Relaxed structures from a DFT study of the gas-phase oxidative addition Ru(CO)3 + SiH4 → RuH(SiH3)(CO)3

They can include metastable forms and fragments. Learned potentials proposed many of the starting structures.

A free molecule (3 C, 4 H, 3 O, 1 Ru and 1 Si atoms, singlet), relaxed in ωB97X-D3(BJ):
12
pbc="F F F"
Ru -0.483 0.541 -0.721
C 0.26 2.122 0.119
O 0.662 3.023 0.684
C -1.503 -1.067 -1.091
O -2.121 -2.01 -1.227
C 1.106 0.052 -1.749
O 2.068 -0.285 -2.26
H -1.746 0.857 0.285
Si 0.296 -0.601 1.153
H 1.622 -1.243 0.911
H -0.631 -1.689 1.571
H 0.47 0.3 2.326
